Relaxed crystal structures

OsCl4 (Cmmm), relaxed in r2SCAN:
{"group": "Cmmm", "cell": {"a": 8.595, "b": 8.129, "c": 3.598}, "sites": [["Os", "2a", 0, 0, 0], ["Cl", "4h", 0.1818, 0, 0.5], ["Cl", "4i", 0, 0.2785, 0]]}

OsCl5 (C2/m), relaxed in r2SCAN:
{"group": "C2/m", "cell": {"a": 6.242, "b": 17.612, "c": 6.184, "beta": 108.03}, "sites": [["Os", "4g", 0, 0.1058, 0], ["Cl", "4i", 0.2157, 0, 0.221], ["Cl", "8j", 0.2279, 0.1889, 0.2344], ["Cl", "8j", 0.228, 0.0998, 0.7767]]}

KPdCl3 (Pnma), relaxed in r2SCAN:
{"group": "Pnma", "cell": {"a": 6.937, "b": 9.835, "c": 6.942}, "sites": [["K", "4c", 0.0092, 0.25, 0.9987], ["Pd", "4b", 0, 0, 0.5], ["Cl", "4c", 0.5001, 0.25, 0.0222], ["Cl", "8d", 0.2651, 0.0113, 0.7349]]}

OsCl4 (P-31m), relaxed in r2SCAN:
{"group": "P-31m", "cell": {"a": 6.301, "c": 11.387}, "sites": [["Os", "1a", 0, 0, 0], ["Os", "2e", 0, 0, 0.2508], ["Cl", "6k", 0.3043, 0, 0.1217], ["Cl", "6k", 0.7007, 0, 0.3587]]}

OsBr2Cl2 (P-31m), relaxed in r2SCAN:
{"group": "P-31m", "cell": {"a": 6.572, "c": 11.676}, "sites": [["Os", "1a", 0, 0, 0], ["Os", "2e", 0, 0, 0.255], ["Br", "6k", 0.3111, 0, 0.1245], ["Cl", "6k", 0.7127, 0, 0.3616]]}

KOsCl6 (I-4), relaxed in r2SCAN:
{"group": "I-4", "cell": {"a": 6.759, "c": 10.345}, "sites": [["Os", "2a", 0, 0, 0], ["K", "2c", 0, 0.5, 0.25], ["Cl", "4e", 0, 0, 0.2239], ["Cl", "8g", 0.2829, 0.1912, 0.0019]]}

KPdCl3 (Cmcm), relaxed in r2SCAN:
{"group": "Cmcm", "cell": {"a": 3.824, "b": 12.441, "c": 9.846}, "sites": [["Pd", "4a", 0, 0, 0], ["K", "4c", 0, 0.2492, 0.25], ["Cl", "4c", 0, 0.9551, 0.25], ["Cl", "8f", 0, 0.6312, 0.0359]]}

PdOsCl6 (R3), relaxed in r2SCAN:
{"group": "R3", "cell": {"a": 6.249, "c": 17.571}, "sites": [["Os", "3a", 0, 0, 0], ["Pd", "3a", 0, 0, 0.3328], ["Cl", "9b", 0.3004, 0.3137, 0.076], ["Cl", "9b", 1.0094, 0.3116, 0.9239]]}

PdOsCl7 (P42/mmc), relaxed in r2SCAN:
{"group": "P4_2/mmc", "cell": {"a": 7.114, "c": 9.759}, "sites": [["Pd", "2a", 0, 0, 0], ["Os", "2c", 0, 0.5, 0], ["Cl", "2e", 0, 0, 0.25], ["Cl", "4i", 0, 0.5, 0.2316], ["Cl", "8q", 0.2236, 0.2541, 0]]}

KPdOsCl7 (P42/mmc), relaxed in r2SCAN:
{"group": "P4_2/mmc", "cell": {"a": 7.138, "c": 9.859}, "sites": [["Pd", "2a", 0, 0, 0], ["Os", "2c", 0, 0.5, 0], ["K", "2f", 0.5, 0.5, 0.25], ["Cl", "2e", 0, 0, 0.25], ["Cl", "4i", 0, 0.5, 0.2316], ["Cl", "8q", 0.235, 0.2668, 0]]}

K2OsI6 (P21/c), relaxed in r2SCAN:
{"group": "P2_1/n", "cell": {"a": 7.819, "b": 7.985, "c": 11.427, "beta": 91.25}, "sites": [["Os", "2a", 0, 0, 0], ["K", "4e", 0.5281, 0.0693, 0.2463], ["I", "4e", 0.0696, 1.0026, 0.2338], ["I", "4e", 0.2827, 0.1916, 0.9657], ["I", "4e", 0.8115, 0.2813, 0.0238]]}
